Relaxed point defects in HfSnO4 (Cmmm)

Each is one defect in a periodic cell, named by the atoms that it adds and removes. Nearby atoms may have rearranged, and its site needn't be the most stable one. Unless it was free, the lattice is the bulk crystal's, which may come from another functional.

Hf in place of one O atom (Hf13O47Sn12, charge +4), loosely relaxed in r2SCAN:
72
Lattice="6.7791 -6.8309 0 6.7791 6.8309 0 6.7791 0 9.6041" pbc="T T T"
O 12.349 0.265 1.335
O 4.552 -3.601 1.355
O 8.959 -3.369 1.594
Sn 6.956 -3.342 1.578
Sn 10.036 -0.111 1.648
O 5.46 0.026 1.578
O 8.043 -0.028 1.621
Sn 3.445 0.062 1.635
O 4.734 3.418 1.584
O 1.384 0.063 1.661
Sn 6.727 3.316 1.674
O 8.757 3.394 1.739
O 10.199 -5.496 3.232
Hf 10.225 -3.446 3.238
O 6.757 -2.081 3.161
O 13.498 -2.049 3.154
O 10.222 -1.362 3.211
Hf 6.734 -0.001 3.226
Hf 13.548 0.05 3.215
O 10.206 1.28 3.156
O 13.565 2.126 3.18
Hf 10.217 3.388 3.204
O 10.238 5.475 3.152
O 6.748 2.06 3.263
Sn 6.809 -3.371 4.785
O 8.885 -3.404 4.819
O 11.519 -3.42 4.814
Sn 13.588 -3.372 4.79
O 5.451 -0.008 4.822
O 8.087 -0.018 4.82
Sn 10.165 -0.031 4.803
O 12.227 -0.001 4.76
O 14.868 -0.016 4.767
O 8.884 3.426 4.766
O 11.519 3.414 4.768
Sn 10.165 6.798 4.78
O 13.526 2.067 6.317
Hf 10.222 3.386 6.346
O 10.211 -5.55 6.426
Hf 10.219 -3.441 6.378
O 13.53 -2.07 6.404
O 6.719 -2.046 6.425
O 10.243 -1.354 6.433
Hf 13.507 0.009 6.356
Hf 6.766 0.052 6.374
O 10.199 1.334 6.354
O 6.783 2.132 6.405
O 10.223 5.47 6.376
O 15.542 3.391 7.844
Sn 16.809 -0.105 7.935
O 8.165 0.058 7.922
Sn 13.508 3.321 7.906
O 15.727 -3.378 7.99
Sn 13.722 -3.317 7.985
O 12.237 0.03 8.007
O 14.818 -0.023 7.957
Sn 10.223 0.063 7.954
O 11.514 3.418 7.995
O 11.35 -3.607 8.225
O 12.36 -6.555 8.255
Hf 11.879 -5.029 9.599
O 13.603 -2.011 9.587
O 17.014 -1.3 9.591
O 9.918 -1.235 9.597
Hf 7.202 -0.337 9.592
Hf 13.541 0.041 9.596
O 10.172 1.343 9.596
O 16.721 1.321 9.591
O 13.625 2.099 9.59
Hf 10.235 3.398 9.591
Hf 16.397 3.658 9.596
O 13.844 4.587 9.592

Hf in place of one O atom (Hf13O47Sn12, charge +6), loosely relaxed in r2SCAN:
72
Lattice="6.7791 -6.8309 0 6.7791 6.8309 0 6.7791 0 9.6041" pbc="T T T"
O 12.505 0.317 1.302
O 4.751 -3.61 1.368
O 8.837 -3.417 1.579
O 5.468 -0.107 1.583
O 8.007 -0.132 1.598
Sn 3.466 0.065 1.646
Sn 6.708 3.334 1.627
O 4.686 3.415 1.586
Sn 9.988 -0.158 1.664
O 1.431 0.125 1.671
O 8.798 3.374 1.665
Sn 6.863 -3.149 1.797
O 13.511 -2.018 3.091
O 10.209 1.259 3.11
O 10.251 -5.508 3.238
Hf 10.19 -3.472 3.229
O 10.205 -1.389 3.222
Hf 13.579 0.089 3.2
O 6.749 2.094 3.204
O 13.543 2.196 3.193
Hf 10.184 3.374 3.223
O 10.234 5.455 3.154
Hf 6.726 0.074 3.261
O 6.744 -1.981 3.359
O 12.242 0.045 4.737
O 8.861 3.397 4.747
Sn 6.781 3.478 4.707
O 8.856 -3.435 4.833
O 11.494 -3.428 4.798
O 8.102 0.049 4.818
Sn 10.179 -0.044 4.797
O 14.884 0.052 4.76
O 11.495 3.397 4.783
Sn 10.177 6.792 4.781
Sn 6.781 -3.353 4.879
O 5.459 0.046 4.851
O 13.526 -1.977 6.224
Hf 13.517 0.078 6.325
O 10.243 1.321 6.34
Hf 10.182 -3.461 6.355
O 10.221 -1.374 6.431
Hf 6.799 0.084 6.381
O 13.526 2.096 6.382
O 6.76 2.198 6.398
Hf 10.193 3.358 6.353
O 10.205 5.44 6.352
O 10.202 -5.57 6.469
O 6.738 -2.018 6.495
Sn 13.654 -3.143 7.785
Sn 16.788 -0.166 7.915
Sn 10.24 0.068 7.936
O 8.193 0.159 7.926
O 15.577 3.374 7.921
O 15.625 -3.412 8.003
O 12.246 -0.098 7.992
O 14.8 -0.133 7.985
Sn 13.487 3.333 7.96
O 11.465 3.418 7.999
O 11.521 -3.602 8.207
O 12.45 -6.553 8.26
Hf 11.876 -5.136 9.581
O 13.543 -2.253 9.592
O 17.031 -1.297 9.598
O 9.804 -1.201 9.588
Hf 7.316 -0.401 9.601
Hf 13.505 0.013 9.587
O 10.246 1.332 9.593
O 16.786 1.328 9.596
O 13.546 2.03 9.596
Hf 10.193 3.368 9.597
Hf 16.53 3.685 9.597
O 13.742 4.566 9.595

Hf in place of one O atom (Hf13O47Sn12, charge +3, atomic moments summing to 0.9 μB), loosely relaxed in r2SCAN:
72
Lattice="6.7791 -6.8309 0 6.7791 6.8309 0 6.7791 0 9.6041" pbc="T T T"
O 12.309 0.289 1.342
O 11.198 3.295 1.334
Sn 6.998 -3.404 1.609
O 8.992 -3.37 1.616
Sn 10.087 -0.065 1.629
O 5.462 0.021 1.561
O 8.075 -0.01 1.635
O 1.353 0.062 1.634
Sn 3.433 0.056 1.621
O 4.74 3.408 1.574
Sn 6.714 3.289 1.678
O 8.713 3.397 1.792
O 10.193 -5.492 3.221
O 6.765 -2.101 3.158
O 13.474 -2.06 3.153
O 10.247 -1.343 3.193
Hf 6.743 -0.026 3.209
Hf 13.543 0.046 3.226
O 10.218 1.3 3.175
Hf 10.215 3.405 3.19
O 10.226 5.493 3.151
Hf 10.238 -3.428 3.252
O 6.726 2.042 3.269
O 13.603 2.084 3.275
Sn 6.818 -3.372 4.796
O 8.89 -3.381 4.812
O 11.525 -3.406 4.825
O 8.091 -0.054 4.81
O 14.87 -0.054 4.773
O 5.449 -0.03 4.803
Sn 10.165 -0.023 4.799
O 12.229 -0.03 4.778
O 11.526 3.426 4.755
Sn 6.817 3.46 4.785
O 8.89 3.451 4.772
Sn 10.164 6.808 4.783
O 13.503 2.042 6.312
O 6.821 2.084 6.306
Hf 10.239 3.403 6.33
O 10.219 -5.531 6.406
Hf 10.217 -3.427 6.393
O 6.695 -2.06 6.428
O 13.54 -2.101 6.424
O 10.228 -1.337 6.433
Hf 6.761 0.045 6.356
Hf 13.521 -0.026 6.374
O 10.194 1.339 6.36
O 10.248 5.489 6.391
O 15.493 3.395 7.789
O 14.854 -0.007 7.947
O 8.131 0.063 7.947
Sn 13.493 3.288 7.903
Sn 13.778 -3.405 7.971
O 15.772 -3.372 7.966
Sn 16.867 -0.063 7.955
O 12.241 0.024 8.021
Sn 10.211 0.058 7.963
O 11.519 3.409 8.009
O 11.202 -3.54 8.247
O 19.086 0.289 8.24
Hf 11.925 -4.86 9.596
O 13.705 -2.021 9.59
O 9.913 -1.252 9.593
O 17.019 -1.304 9.594
Hf 13.578 -0.014 9.594
O 10.166 1.347 9.594
O 16.757 1.331 9.595
O 13.698 2.085 9.592
Hf 10.226 3.419 9.594
Hf 16.276 3.639 9.593
O 13.876 4.573 9.592
Hf 13.888 6.488 9.592

Hf in place of one O atom (Hf13O47Sn12, charge +1, atomic moments summing to 0.8 μB), loosely relaxed in r2SCAN:
72
Lattice="6.7791 -6.8309 0 6.7791 6.8309 0 6.7791 0 9.6041" pbc="T T T"
O 11.146 3.286 1.346
O 12.27 0.257 1.403
O 5.476 0.024 1.532
Sn 6.989 -3.424 1.594
O 8.997 -3.363 1.643
Sn 10.139 -0.072 1.628
Sn 3.447 0.02 1.618
O 4.714 3.341 1.568
O 1.373 0.015 1.711
O 8.118 0.038 1.659
Sn 6.687 3.356 1.655
O 8.677 3.496 1.795
O 10.193 -5.508 3.216
O 6.777 -2.099 3.167
O 13.418 -2.05 3.173
O 10.256 -1.354 3.206
Hf 6.761 -0.016 3.198
Hf 13.509 0.066 3.224
O 10.205 1.298 3.195
O 6.722 2.058 3.228
Hf 10.216 3.395 3.159
O 10.255 5.485 3.159
Hf 10.229 -3.442 3.261
O 13.623 2.058 3.367
O 11.517 3.417 4.742
Sn 6.811 -3.372 4.813
O 8.886 -3.377 4.82
O 11.517 -3.415 4.841
O 8.087 -0.078 4.798
O 14.868 -0.079 4.783
O 5.441 -0.027 4.774
Sn 10.155 -0.031 4.804
O 12.22 -0.023 4.809
Sn 6.811 3.46 4.769
O 8.885 3.454 4.763
Sn 10.155 6.799 4.777
O 6.846 2.055 6.214
Hf 10.227 3.389 6.32
O 10.206 -5.533 6.386
Hf 10.215 -3.436 6.424
O 6.641 -2.051 6.409
O 13.556 -2.099 6.416
O 10.255 -1.345 6.423
Hf 13.54 -0.017 6.384
Hf 6.729 0.064 6.357
O 10.192 1.323 6.366
O 13.504 2.058 6.354
O 10.256 5.478 6.377
O 15.457 3.497 7.789
O 15.777 -3.366 7.94
O 8.152 0.013 7.872
O 14.896 0.045 7.922
Sn 13.467 3.354 7.927
Sn 13.77 -3.429 7.984
Sn 16.918 -0.07 7.955
Sn 10.225 0.021 7.965
O 12.255 0.026 8.049
O 11.493 3.342 8.013
O 11.146 -3.55 8.238
O 19.051 0.26 8.18
Hf 12.064 -4.876 9.596
O 13.873 -1.936 9.586
O 9.845 -1.285 9.594
O 17.013 -1.33 9.593
Hf 7.199 -0.224 9.593
Hf 13.646 -0.001 9.593
O 10.086 1.315 9.593
O 16.819 1.31 9.594
O 13.823 2.144 9.593
Hf 10.186 3.416 9.593
Hf 16.321 3.516 9.594
O 13.583 4.677 9.593

Hf in place of one O atom (Hf13O47Sn12, charge +5, atomic moments summing to 0.7 μB), loosely relaxed in r2SCAN:
72
Lattice="6.7791 -6.8309 0 6.7791 6.8309 0 6.7791 0 9.6041" pbc="T T T"
O 12.441 0.276 1.319
O 4.676 -3.606 1.366
O 8.887 -3.396 1.584
O 8.025 -0.07 1.605
O 5.46 -0.043 1.579
Sn 3.456 0.071 1.644
Sn 6.719 3.33 1.644
O 4.706 3.412 1.588
Sn 6.891 -3.238 1.698
Sn 10.008 -0.13 1.651
O 1.415 0.096 1.685
O 8.785 3.385 1.683
O 13.505 -2.033 3.122
O 10.215 1.27 3.129
O 10.229 -5.5 3.24
Hf 10.204 -3.459 3.228
O 10.213 -1.373 3.212
Hf 6.732 0.046 3.242
Hf 13.56 0.069 3.203
O 6.75 2.083 3.23
O 13.544 2.166 3.182
Hf 10.196 3.381 3.213
O 10.237 5.464 3.153
O 6.752 -2.027 3.264
Sn 13.57 -3.361 4.746
Sn 6.792 -3.363 4.839
O 8.868 -3.421 4.827
O 11.501 -3.419 4.807
O 5.455 0.017 4.832
O 8.094 0.017 4.816
Sn 10.171 -0.036 4.798
O 12.237 0.017 4.752
O 14.875 0.019 4.764
O 8.871 3.411 4.754
O 11.504 3.409 4.774
Sn 10.17 6.796 4.781
O 13.534 -2.028 6.323
Hf 13.517 0.045 6.343
O 10.226 1.33 6.34
Hf 10.194 -3.452 6.368
O 10.233 -1.366 6.429
Hf 6.78 0.065 6.379
O 13.529 2.082 6.354
O 6.764 2.164 6.398
Hf 10.206 3.372 6.354
O 10.212 5.457 6.367
O 10.21 -5.561 6.45
O 6.728 -2.034 6.462
Sn 13.675 -3.243 7.887
Sn 16.798 -0.132 7.93
O 8.188 0.106 7.901
Sn 10.233 0.071 7.938
Sn 13.497 3.328 7.94
O 15.561 3.386 7.9
O 15.671 -3.394 7.997
O 14.81 -0.071 7.978
O 12.24 -0.04 8.001
O 11.486 3.414 7.996
O 11.443 -3.604 8.215
O 12.42 -6.567 8.254
Hf 11.915 -5.114 9.588
O 13.556 -2.119 9.595
O 17.016 -1.3 9.595
O 9.812 -1.209 9.592
Hf 7.304 -0.37 9.595
Hf 13.522 0.029 9.592
O 10.203 1.336 9.593
O 16.777 1.326 9.594
O 13.569 2.062 9.594
Hf 10.212 3.381 9.594
Hf 16.51 3.661 9.592
O 13.739 4.588 9.594

Sn in place of one O atom (Hf12O47Sn13, charge +2), loosely relaxed in r2SCAN:
72
Lattice="6.7791 -6.8309 0 6.7791 6.8309 0 6.7791 0 9.6041" pbc="T T T"
O 6.791 -4.827 0.001
O 6.79 -2.16 0.013
O 10.269 -1.276 0.006
O 6.666 4.689 0.033
O 4.714 -3.48 1.599
Sn 6.797 -3.493 1.6
O 8.884 -3.471 1.602
O 8.136 -0.074 1.6
O 5.588 0.039 1.601
Sn 10.153 0.037 1.6
O 12.237 0.043 1.6
Sn 3.819 0.964 1.604
O 4.638 3.068 1.6
Sn 6.723 3.296 1.601
O 8.832 3.617 1.601
Sn 8.832 5.852 1.599
O 6.788 -2.159 3.188
O 13.441 -2.141 3.166
O 10.271 -1.274 3.196
Hf 6.806 -0.089 3.216
O 10.168 1.318 3.21
O 6.798 2.028 3.212
O 13.566 2.004 3.201
Hf 10.247 3.364 3.249
Hf 10.134 -3.292 3.303
Hf 13.302 -0.042 3.328
O 10.049 5.416 3.278
O 10.28 -5.302 3.575
O 14.794 -0.051 4.735
O 8.825 -3.34 4.821
O 5.463 -0.102 4.79
O 8.101 -0.041 4.787
Sn 10.117 0.004 4.84
Sn 16.912 -0.039 4.819
Sn 6.777 3.377 4.809
O 8.846 3.352 4.776
O 11.505 3.391 4.817
Sn 13.561 3.372 4.818
O 11.494 -3.293 4.861
O 12.161 -0.016 4.917
O 10.112 -5.508 6.408
Hf 10.145 -3.434 6.415
O 6.811 -2.121 6.405
O 13.592 -2.12 6.401
O 10.088 -1.344 6.414
Hf 6.797 -0.053 6.361
Hf 13.577 -0.052 6.445
O 10.111 1.324 6.399
O 6.785 2.039 6.4
O 13.563 2.038 6.405
Hf 10.145 3.398 6.39
O 10.09 5.486 6.392
O 18.941 -0.017 7.89
O 11.493 3.535 7.945
Sn 13.562 -3.46 7.988
O 11.505 -3.441 7.987
O 15.605 -3.34 7.984
O 12.241 -0.102 8.016
Sn 10.133 -0.039 7.988
O 14.88 -0.04 8.019
Sn 16.897 0.003 7.967
Sn 13.555 3.374 7.995
O 15.624 3.351 8.028
O 8.017 -0.049 8.07
O 10.276 1.526 9.236
Hf 16.912 -3.294 9.503
O 10.049 -1.417 9.527
Hf 20.083 -0.043 9.477
Hf 10.246 -3.467 9.554
Hf 13.584 -0.09 9.588
O 16.946 1.318 9.596
O 13.576 2.027 9.594

Sn in place of one O atom (Hf12O47Sn13, charge +4), loosely relaxed in r2SCAN:
72
Lattice="6.7791 -6.8309 0 6.7791 6.8309 0 6.7791 0 9.6041" pbc="T T T"
O 6.718 -2.122 0
O 10.535 -1.232 -0.001
Hf 13.05 -0.399 0
Hf 6.741 0.014 0
Hf 3.699 3.603 0.001
O 8.853 -3.469 1.438
O 1.226 0.098 1.403
O 4.701 -3.438 1.596
Sn 3.411 -0.092 1.637
O 8.061 -0.061 1.584
O 5.445 -0.016 1.611
Sn 10.088 0.059 1.647
Sn 6.832 3.327 1.641
O 8.861 3.404 1.597
Sn 6.698 -3.221 1.72
O 12.161 0.1 1.681
O 4.758 3.377 1.656
O 13.593 -2.049 3.137
O 10.1 -5.534 3.162
Hf 10.148 -3.444 3.219
O 10.116 -1.354 3.169
Hf 6.763 0.048 3.237
Hf 13.568 0.055 3.211
O 10.099 1.336 3.236
O 6.801 2.085 3.233
O 13.595 2.157 3.182
Hf 10.146 3.39 3.23
O 10.127 5.472 3.219
O 6.76 -2.015 3.29
Sn 6.771 -3.368 4.843
O 8.837 -3.405 4.79
O 11.476 -3.427 4.77
Sn 13.551 -3.37 4.757
O 5.446 0.034 4.837
O 8.083 0.014 4.813
Sn 10.152 -0.023 4.792
O 12.226 0.034 4.764
O 14.861 0.018 4.786
O 8.839 3.424 4.811
O 11.478 3.405 4.832
Sn 10.151 6.809 4.807
O 13.542 -2.016 6.311
O 10.1 -5.496 6.366
Hf 10.145 -3.442 6.371
O 10.129 -1.359 6.383
Hf 6.789 0.054 6.386
Hf 13.543 0.05 6.365
O 10.098 1.296 6.439
O 13.58 2.087 6.367
O 6.817 2.157 6.419
Hf 10.148 3.387 6.381
O 10.112 5.477 6.433
O 6.815 -2.048 6.465
Sn 13.474 -3.221 7.883
O 18.941 0.096 7.919
O 11.536 3.376 7.945
O 11.478 -3.437 8.004
Sn 10.192 -0.094 7.965
O 14.838 -0.06 8.017
O 12.226 -0.017 7.99
Sn 16.866 0.058 7.956
Sn 13.611 3.327 7.961
O 15.639 3.403 8.005
O 15.634 -3.471 8.163
O 8.004 0.098 8.198
Sn 14.877 -5.073 9.603
O 10.163 -1.33 9.603
O 16.897 1.324 9.603
O 10.096 1.353 9.601
O 13.545 2.05 9.603
Hf 16.93 3.394 9.603
O 13.47 4.583 9.603

Sn in place of one O atom (Hf12O47Sn13, charge +6), loosely relaxed in r2SCAN:
72
Lattice="6.7791 -6.8309 0 6.7791 6.8309 0 6.7791 0 9.6041" pbc="T T T"
O 3.304 -1.322 0
Hf 13.004 -0.401 0
O 10.092 1.322 -0.001
O 6.747 2.036 -0.001
Hf 10.123 3.37 0
O 7.884 -6.557 1.316
O 8.757 -3.605 1.359
O 4.695 -3.431 1.589
O 5.525 -0.134 1.615
O 8.076 -0.097 1.589
Sn 6.828 3.341 1.633
O 8.852 3.394 1.596
Sn 3.533 -0.139 1.652
Sn 10.083 0.062 1.655
O 12.13 0.135 1.678
O 4.738 3.394 1.671
Sn 6.661 -3.142 1.798
O 10.119 -5.56 3.123
O 13.595 -2.012 3.1
O 10.087 -1.378 3.163
Hf 13.516 0.097 3.223
O 6.781 2.101 3.213
O 13.56 2.198 3.191
Hf 10.126 3.364 3.228
O 10.109 5.451 3.217
Hf 10.161 -3.463 3.256
Hf 6.808 0.078 3.259
O 10.081 1.321 3.251
O 6.806 -1.978 3.364
Sn 13.551 -3.349 4.72
O 14.858 0.052 4.749
O 8.829 -3.433 4.794
O 11.469 -3.424 4.768
O 5.439 0.047 4.827
Sn 10.14 -0.041 4.801
O 12.216 0.048 4.773
O 8.832 3.4 4.807
O 11.47 3.405 4.833
Sn 10.14 6.789 4.8
Sn 6.77 -3.35 4.882
O 8.08 0.055 4.853
O 13.582 -1.978 6.237
O 10.083 -5.51 6.35
Hf 13.586 0.079 6.342
Hf 10.162 3.367 6.348
Hf 10.123 -3.467 6.373
O 10.104 -1.38 6.384
Hf 6.737 0.093 6.38
O 13.56 2.101 6.389
O 6.782 2.199 6.411
O 10.089 5.454 6.439
O 6.815 -2.013 6.501
O 10.123 1.272 6.478
Sn 13.434 -3.141 7.802
Sn 16.864 0.063 7.946
O 18.911 0.141 7.927
O 11.519 3.395 7.932
O 11.469 -3.427 8.011
Sn 10.309 -0.141 7.95
O 12.302 -0.135 7.987
O 14.854 -0.094 8.011
Sn 13.607 3.34 7.969
O 15.63 3.394 8.007
O 15.542 -3.603 8.238
O 7.894 0.266 8.279
Sn 15.179 -5.126 9.598
O 13.526 -2.234 9.602
O 17.314 -1.22 9.602
Hf 13.577 0.016 9.602
O 10.328 1.311 9.603
Hf 10.55 3.649 9.603
O 13.413 4.58 9.603

Sn in place of one O atom (Hf12O47Sn13, charge -2), loosely relaxed in r2SCAN:
72
Lattice="6.7791 -6.8309 0 6.7791 6.8309 0 6.7791 0 9.6041" pbc="T T T"
O 10.251 1.248 0.018
O 6.751 2.126 0.012
Sn 8.5 -5.879 1.57
O 9.124 -3.805 1.594
Sn 6.715 -3.303 1.608
O 4.543 -2.981 1.602
Sn 3.649 -0.785 1.606
O 5.535 -0.14 1.6
Sn 10.125 -0.098 1.605
O 12.218 -0.074 1.615
O 8.096 0.002 1.6
O 8.899 3.404 1.596
O 4.838 3.535 1.599
Sn 6.87 3.477 1.6
Hf 10.331 -3.502 3.225
O 13.641 -2.013 3.2
O 10.148 -1.379 3.206
Hf 6.748 0.032 3.239
O 10.231 1.252 3.185
O 6.75 2.134 3.192
Hf 13.327 0.076 3.334
Hf 10.243 3.293 3.3
O 10.427 -5.452 3.406
O 6.735 -1.985 3.407
O 13.062 2.051 3.474
O 10.234 5.325 3.525
O 8.85 -3.466 4.71
Sn 13.577 -3.371 4.785
Sn 10.123 -0.055 4.818
O 5.458 0.013 4.831
Sn 16.906 0.025 4.837
O 8.109 0.07 4.757
O 8.841 3.319 4.774
O 11.534 -3.299 4.885
O 14.837 0.045 4.857
Sn 13.541 3.43 4.854
O 12.152 -0.118 4.992
O 11.446 3.414 4.952
O 6.814 2.104 6.345
O 10.12 -5.499 6.436
Hf 10.09 -3.416 6.365
O 6.891 -2.077 6.422
O 13.662 -2.07 6.39
O 10.032 -1.346 6.398
Hf 6.81 0.021 6.371
Hf 13.569 0.021 6.438
O 10.113 1.326 6.37
O 13.586 2.102 6.447
Hf 10.078 3.411 6.435
O 10.028 5.48 6.415
O 18.917 -0.131 7.781
O 11.448 -3.43 7.856
Sn 13.54 -3.409 7.95
O 11.528 3.476 7.924
O 8.043 0.03 7.972
Sn 10.108 0.027 7.977
Sn 16.892 -0.043 7.981
O 12.218 0.068 7.992
O 14.884 0.079 8.042
O 15.621 3.32 8.03
Sn 13.578 3.442 8.015
O 15.63 -3.451 8.096
O 13.086 -4.805 9.312
O 10.262 -1.508 9.279
O 13.511 -1.981 9.383
Hf 10.235 -3.533 9.506
Hf 20.038 0.049 9.475
O 10.281 1.365 9.461
O 16.93 -1.376 9.595
Hf 13.535 0.023 9.572
Hf 10.335 3.355 9.579
O 13.604 4.801 9.592

Sn in place of one O atom (Hf12O47Sn13, charge -4), loosely relaxed in r2SCAN:
72
Lattice="6.7791 -6.8309 0 6.7791 6.8309 0 6.7791 0 9.6041" pbc="T T T"
O 6.618 -1.889 0.01
Hf 6.393 0.094 0.004
O 10.163 1.344 0.004
O 6.907 2.07 -0.001
O 10.54 -1.226 0.061
Hf 12.755 -0.473 0.216
O 7.948 -0.01 1.539
O 4.636 -3.377 1.607
Sn 6.788 -3.342 1.594
O 9.075 -3.098 1.612
Sn 3.191 0.106 1.597
O 4.812 3.387 1.617
Sn 6.834 3.376 1.632
O 8.843 3.476 1.6
O 7.519 6.308 1.56
O 5.378 0.011 1.734
Sn 9.919 0.063 1.656
O 11.923 0.159 1.901
Hf 10.234 -3.332 3.207
O 6.764 -2.097 3.216
Hf 6.731 -0.025 3.227
O 9.978 1.408 3.248
O 6.831 2.039 3.196
Hf 10.175 3.495 3.211
O 13.462 -2.162 3.28
O 10.11 -1.254 3.258
Hf 13.48 -0.01 3.261
O 13.638 2.017 3.344
O 10.149 5.51 3.301
O 10.187 -5.336 3.423
Sn 10.185 -6.773 4.809
Sn 6.816 -3.432 4.799
O 8.865 -3.328 4.8
O 8.084 -0.051 4.791
O 14.887 -0.064 4.762
O 5.455 -0.036 4.807
Sn 10.137 0.064 4.817
Sn 6.802 3.355 4.803
O 11.527 3.423 4.767
O 8.864 3.451 4.82
O 11.523 -3.368 4.863
O 12.195 -0.008 4.88
O 10.194 -1.327 6.341
O 6.787 2.009 6.265
O 10.083 -5.47 6.43
Hf 10.171 -3.384 6.386
O 6.797 -2.125 6.374
O 13.616 -2.104 6.357
Hf 6.802 -0.011 6.434
Hf 13.656 -0.045 6.388
O 10.161 1.402 6.391
O 13.616 2.031 6.375
Hf 10.213 3.501 6.394
O 10.155 5.57 6.359
O 12.256 -0.162 7.8
O 8.22 -0.115 7.801
Sn 10.219 -0.014 7.936
O 18.917 -0.043 7.897
Sn 13.599 3.326 7.945
O 11.587 3.49 7.909
O 11.432 -3.418 7.979
Sn 13.557 -3.3 8.002
O 15.851 -3.022 7.988
Sn 16.846 0.007 8.001
O 15.62 3.413 7.987
O 14.824 -0.007 8.066
O 10.943 1.353 9.307
Sn 14.548 -5.258 9.549
O 10.268 -1.36 9.459
O 13.53 4.573 9.53
Hf 10.169 -3.353 9.587
Hf 10.246 3.279 9.573

Sn in place of one O atom (Hf12O47Sn13, charge +3, atomic moments summing to 0.8 μB), loosely relaxed in r2SCAN:
72
Lattice="6.7791 -6.8309 0 6.7791 6.8309 0 6.7791 0 9.6041" pbc="T T T"
O 6.798 -2.156 0.008
O 10.264 -1.272 0.01
O 6.715 4.711 0.061
O 4.719 -3.483 1.6
Sn 6.796 -3.484 1.601
O 8.878 -3.46 1.602
O 8.131 -0.061 1.6
O 5.57 0.012 1.601
Sn 10.156 0.048 1.601
O 12.25 0.041 1.601
Sn 3.859 0.978 1.602
O 4.631 3.043 1.6
Sn 6.713 3.282 1.601
O 8.833 3.612 1.601
Sn 8.799 5.754 1.599
O 13.493 -2.119 3.14
O 6.796 -2.156 3.193
O 10.264 -1.271 3.192
Hf 6.821 -0.092 3.223
O 10.173 1.322 3.214
O 6.791 2.028 3.211
O 13.567 2.016 3.206
O 10.086 5.442 3.226
Hf 10.11 -3.274 3.296
Hf 13.301 -0.014 3.34
Hf 10.265 3.359 3.257
O 10.179 -5.352 3.485
O 14.792 -0.061 4.744
O 8.832 -3.348 4.824
O 11.49 -3.337 4.82
O 5.449 -0.084 4.773
Sn 16.903 -0.053 4.817
O 8.1 -0.044 4.791
Sn 10.115 0.012 4.847
Sn 6.787 3.385 4.802
O 8.859 3.374 4.774
O 11.513 3.392 4.821
Sn 13.567 3.377 4.828
O 12.157 -0.004 4.914
O 10.107 -5.51 6.386
Hf 10.159 -3.438 6.413
O 6.796 -2.116 6.412
O 13.576 -2.115 6.395
O 10.104 -1.352 6.408
Hf 6.783 -0.045 6.352
O 10.108 1.322 6.419
O 6.791 2.043 6.393
O 13.57 2.043 6.412
Hf 10.159 3.393 6.393
O 10.106 5.479 6.398
Hf 13.563 -0.045 6.453
O 18.937 -0.004 7.892
Sn 13.568 -3.456 7.978
O 11.513 -3.441 7.984
O 15.612 -3.349 7.981
Sn 10.123 -0.052 7.989
O 12.228 -0.083 8.033
O 14.879 -0.043 8.014
Sn 16.895 0.011 7.959
Sn 13.565 3.381 8.003
O 15.638 3.373 8.032
O 11.49 3.492 7.986
O 8.013 -0.061 8.061
O 10.174 1.478 9.323
Hf 10.264 -3.473 9.547
Hf 16.888 -3.275 9.51
Hf 20.081 -0.016 9.466
O 13.571 -4.816 9.602
O 10.086 -1.39 9.578
Hf 13.599 -0.093 9.581
O 16.954 1.322 9.592
O 13.57 2.028 9.596

Sn in place of one O atom (Hf12O47Sn13, charge +5, atomic moments summing to 0.7 μB), loosely relaxed in r2SCAN:
72
Lattice="6.7791 -6.8309 0 6.7791 6.8309 0 6.7791 0 9.6041" pbc="T T T"
O 3.354 -1.329 -0.001
Hf 6.763 0.014 -0.001
O 6.753 2.044 -0.001
O 8.809 -3.538 1.4
O 1.198 0.173 1.364
O 4.698 -3.435 1.594
Sn 3.458 -0.11 1.643
O 5.476 -0.062 1.613
O 8.065 -0.074 1.586
Sn 10.088 0.057 1.647
Sn 6.83 3.331 1.64
O 8.856 3.401 1.594
O 12.156 0.116 1.669
O 4.748 3.381 1.67
Sn 6.678 -3.179 1.76
O 10.108 -5.545 3.149
O 13.595 -2.031 3.118
Hf 10.151 -3.455 3.238
O 10.101 -1.367 3.163
Hf 6.779 0.064 3.245
Hf 13.542 0.073 3.22
O 10.094 1.328 3.239
O 6.793 2.094 3.227
O 13.582 2.177 3.181
Hf 10.134 3.379 3.229
O 10.115 5.463 3.217
O 6.778 -1.996 3.326
Sn 13.55 -3.359 4.74
O 8.831 -3.418 4.793
O 11.472 -3.425 4.769
O 5.441 0.04 4.835
O 8.079 0.033 4.83
Sn 10.143 -0.032 4.794
O 12.219 0.04 4.765
O 14.857 0.034 4.771
O 8.834 3.414 4.809
O 11.473 3.405 4.832
Sn 10.143 6.799 4.806
Sn 6.769 -3.358 4.862
O 13.557 -1.997 6.276
O 10.096 -5.503 6.362
Hf 10.133 -3.453 6.372
O 10.114 -1.369 6.384
Hf 6.763 0.07 6.38
Hf 13.558 0.064 6.357
O 13.571 2.094 6.375
O 6.803 2.176 6.42
Hf 10.152 3.375 6.364
O 10.1 5.464 6.439
O 6.815 -2.031 6.484
O 10.108 1.286 6.452
Sn 13.454 -3.182 7.841
O 18.936 0.115 7.932
O 11.529 3.381 7.931
O 11.474 -3.433 8.006
Sn 10.236 -0.112 7.958
O 12.254 -0.064 7.989
O 14.843 -0.072 8.014
Sn 16.867 0.057 7.954
Sn 13.609 3.331 7.963
O 15.634 3.4 8.008
O 15.592 -3.537 8.2
O 7.98 0.17 8.235
Sn 15.024 -5.08 9.6
O 13.514 -2.173 9.603
O 17.291 -1.234 9.603
Hf 19.835 -0.397 9.603
O 10.204 1.336 9.602
O 16.886 1.323 9.603
Hf 16.919 3.384 9.603
Hf 10.527 3.618 9.602
O 13.424 4.576 9.603
